Relaxed point defects in Pb4Zr3TiO12 (I4mm)

Each is one defect in a periodic cell, named by the atoms that it adds and removes. Nearby atoms may have rearranged, and its site needn't be the most stable one. Unless it was free, the lattice is the bulk crystal's, which may come from another functional.

One interstitial O atom (O49Pb16Ti4Zr12, charge -2), loosely relaxed in r2SCAN:
81
Lattice="-8.1478 8.1478 0 8.1478 8.1478 0 0 8.1478 -8.5596" pbc="T T T"
Pb 1.736 22.552 -8.479
Pb -1.831 14.39 -8.371
O -0.082 8.081 -8.052
O -0.065 12.332 -8.107
O -3.992 16.095 -8.136
O 4.127 16.202 -8.127
O -0.015 20.463 -8.11
O 4.079 12.281 -8.033
O -4.038 12.385 -7.98
O -0.069 16.219 -8.049
Ti 4.054 12.262 -6.268
Ti -4.096 12.247 -6.183
Zr 4.06 16.25 -6.157
Zr -0.021 8.183 -6.076
Zr -0.021 12.236 -6.118
Zr -4.079 16.336 -6.125
Zr -0.026 16.336 -6.07
Zr -0.032 20.377 -6.13
O -4.08 10.27 -5.885
O 4.074 10.264 -5.911
O 2.12 12.201 -5.891
O 4.085 14.186 -5.858
O 0.025 6.123 -5.752
O 2.04 8.095 -5.814
O 0.032 10.214 -5.772
O -2.12 12.246 -5.79
O 6.01 12.21 -5.85
O -6.046 12.259 -5.832
O -0.05 14.268 -5.755
O 2.04 16.36 -5.816
O 0.014 18.364 -5.777
O -2.067 8.214 -5.744
O -4.073 14.193 -5.724
O -2.06 16.228 -5.738
Pb -6.022 10.174 -4.281
Pb -6.088 14.223 -4.296
Pb -2.169 14.214 -4.262
Pb -2.259 10.181 -4.225
Pb 2.09 10.41 -4.246
Pb 5.879 10.466 -4.172
Pb 2.035 14.224 -4.19
Pb 6.044 14.192 -4.192
O 4.043 8.223 -3.851
O -0.123 4.118 -3.825
O -4.111 8.2 -3.808
O -4.091 12.12 -3.807
O 0.164 12.238 -3.815
O -0.009 8.163 -3.706
O 4.089 12.163 -3.743
O 0.108 16.32 -3.68
Ti -0.056 8.193 -1.927
Zr 4.053 8.191 -1.873
O 2.882 14.243 -1.915
Ti 0.019 16.365 -1.903
Zr -0.056 4.086 -1.84
O -2.907 6.099 -1.801
Zr -4.09 7.884 -1.81
Zr -4.092 12.177 -1.837
Zr 0.027 12.211 -1.825
Zr 4.056 12.456 -1.742
O -2.043 3.722 -1.577
O 4.125 6.111 -1.615
O 0.001 6.208 -1.565
O 6.18 8.196 -1.597
O -1.941 8.409 -1.639
O -2.029 12.12 -1.562
O -0.034 14.34 -1.57
O 0.032 1.992 -1.507
O 2.005 4.074 -1.498
O 1.964 8.144 -1.526
O 0.043 10.116 -1.498
O 2.02 11.933 -1.452
O -6.234 8.316 -1.432
O -4.126 10.119 -1.45
O 4.042 10.199 -1.422
Pb 6.144 6.254 -0.051
Pb -2.046 10.113 -0.07
Pb 1.913 6.225 -0.048
Pb -6.16 10.144 -0.039
Pb 1.998 10.132 -0.018
Pb 6.072 10.143 -0.035

One interstitial O atom (O49Pb16Ti4Zr12), loosely relaxed in r2SCAN:
81
Lattice="-8.1478 8.1478 0 8.1478 8.1478 0 0 8.1478 -8.5596" pbc="T T T"
Pb 6.088 18.029 -8.462
Pb -1.974 18.142 -8.526
Pb 1.775 18.128 -8.479
Pb -6.187 17.965 -8.378
O 0.013 12.256 -8.161
O -4.236 16.4 -8.104
O 4.075 16.39 -8.114
O 0.055 20.243 -8.066
O 0.059 8.322 -8.029
O -4.155 12.179 -7.996
O 4.029 12.193 -7.987
O 0.043 16.478 -8.021
Ti -4.127 12.196 -6.219
Zr -0.036 12.226 -6.176
Ti 4.074 12.182 -6.21
O -7.403 14.292 -6.079
O 7.411 14.291 -6.136
Zr -4.126 16.216 -6.094
Zr 4.075 16.245 -6.118
Zr -0.01 20.341 -6.08
Zr -0.019 8.205 -6.02
Zr -0.039 16.291 -6.03
O -2.074 8.493 -5.938
O 2.037 8.512 -5.869
O -2.144 12.247 -5.87
O -4.185 14.173 -5.895
O 4.09 14.183 -5.872
O 0.022 14.262 -5.872
O -2.088 16.46 -5.89
O -4.109 10.282 -5.761
O 4.045 10.295 -5.767
O 5.996 12.115 -5.78
O 2.082 12.238 -5.8
O 2.037 16.396 -5.769
O -0.01 10.252 -5.673
O -6.026 12.109 -5.703
O 0.021 18.36 -5.651
Pb -6.028 10.146 -4.275
Pb -2.207 10.231 -4.282
Pb 5.919 10.155 -4.265
Pb 2.108 10.253 -4.299
Pb 2.096 14.061 -4.263
Pb -2.116 13.974 -4.193
Pb 5.9 13.914 -4.053
Pb -5.972 13.898 -4.017
O -4.031 8.137 -3.85
O 4.064 8.174 -3.855
O -0.031 4.369 -3.837
O -0.057 8.018 -3.761
O -0.142 12.398 -3.82
O -4 12.339 -3.728
O 4.064 12.34 -3.741
O -0.081 16.196 -3.717
Ti -0.033 8.11 -1.981
Zr -4.104 8.133 -1.869
Zr 4.022 8.145 -1.866
Ti -0.039 16.276 -1.949
Zr -0.026 3.986 -1.824
Zr -0.031 12.196 -1.838
O -0.072 1.964 -1.701
Zr -4.09 12.179 -1.721
Zr 4.036 12.187 -1.733
O -2.041 4.31 -1.57
O 2.008 4.272 -1.642
O -6.215 8.162 -1.604
O 1.936 8.171 -1.588
O -0.047 10.101 -1.629
O -4.009 10.164 -1.556
O 4.208 10.175 -1.578
O 1.999 12.308 -1.58
O 4.081 6.133 -1.474
O -0.003 6.242 -1.464
O -1.979 8.118 -1.518
O 6.169 8.118 -1.513
O -0.031 14.339 -1.472
O -4.081 6.133 -1.435
O -2.041 12.305 -1.442
Pb -1.97 6.13 -0.018
Pb 1.875 6.131 -0.005
Pb 6.089 6.155 -0.014
Pb 1.924 14.282 -0.016

One interstitial O atom (O49Pb16Ti4Zr12, charge -1, atomic moments summing to 0.9 μB), loosely relaxed in r2SCAN:
81
Lattice="-8.1478 8.1478 0 8.1478 8.1478 0 0 8.1478 -8.5596" pbc="T T T"
Pb 1.881 14.266 -8.553
Pb 6.111 14.296 -8.544
Pb 6.12 18.05 -8.471
Pb 1.781 18.124 -8.479
Pb -1.981 18.17 -8.525
Pb 1.881 22.404 -8.527
Pb -6.257 17.957 -8.382
O 0.026 12.229 -8.139
O -4.228 16.382 -8.102
O 4.058 16.369 -8.107
O 0.069 20.355 -8.078
O 0.063 8.267 -8.041
O -4.171 12.192 -7.99
O 4.049 12.196 -7.973
O 0.061 16.474 -8.024
Ti -4.129 12.179 -6.213
Zr -0.03 12.208 -6.157
Ti 4.081 12.172 -6.193
O -7.183 14.284 -6.072
O 7.096 14.302 -6.117
Zr -4.127 16.243 -6.095
Zr 4.084 16.261 -6.113
Zr -0.026 20.506 -6.081
Zr -0.028 8.053 -6.029
O -2.066 8.558 -5.968
Zr -0.034 16.321 -6.032
O 2.027 8.489 -5.862
O -2.138 12.226 -5.868
O -4.12 14.178 -5.876
O 4.106 14.186 -5.86
O 0.031 14.275 -5.885
O -2.084 16.501 -5.904
O -4.115 10.276 -5.759
O 4.011 10.28 -5.757
O 5.991 12.031 -5.798
O 2.087 12.246 -5.801
O 2.048 16.382 -5.756
O 0.017 10.216 -5.702
O -6.009 12.102 -5.711
O 0.055 18.411 -5.691
Pb -6.096 10.2 -4.308
Pb -2.158 10.214 -4.302
Pb 2.054 10.235 -4.32
Pb 5.97 10.206 -4.292
Pb 2.068 14.073 -4.276
Pb -2.169 13.967 -4.21
Pb -5.95 13.979 -4.086
Pb 5.855 14.01 -4.084
O 4.048 8.122 -3.851
O -0.024 4.337 -3.83
O -3.972 8.099 -3.842
O 4.064 12.324 -3.755
O -0.111 12.377 -3.828
O -0.081 8.014 -3.746
O -3.989 12.35 -3.725
O -0.075 16.232 -3.734
Ti -0.041 8.103 -1.955
Ti -0.039 16.272 -1.962
Zr -4.116 8.135 -1.855
Zr 4.027 8.14 -1.863
Zr -0.024 3.998 -1.824
Zr -0.028 12.205 -1.841
Zr 4.04 12.183 -1.758
O -0.045 1.961 -1.667
Zr -4.093 12.181 -1.721
O 2.01 4.231 -1.592
O -6.211 8.168 -1.629
O 1.927 8.165 -1.582
O -0.036 10.11 -1.615
O 4.157 10.17 -1.553
O 2.003 12.312 -1.594
O -2.039 4.219 -1.495
O 4.068 6.128 -1.465
O -0.013 6.225 -1.453
O -1.967 8.128 -1.493
O 6.168 8.14 -1.529
O -3.987 10.162 -1.546
O -0.034 14.348 -1.513
O -4.023 6.125 -1.447
O -2.036 12.283 -1.439
Pb -2.012 6.113 -0.013
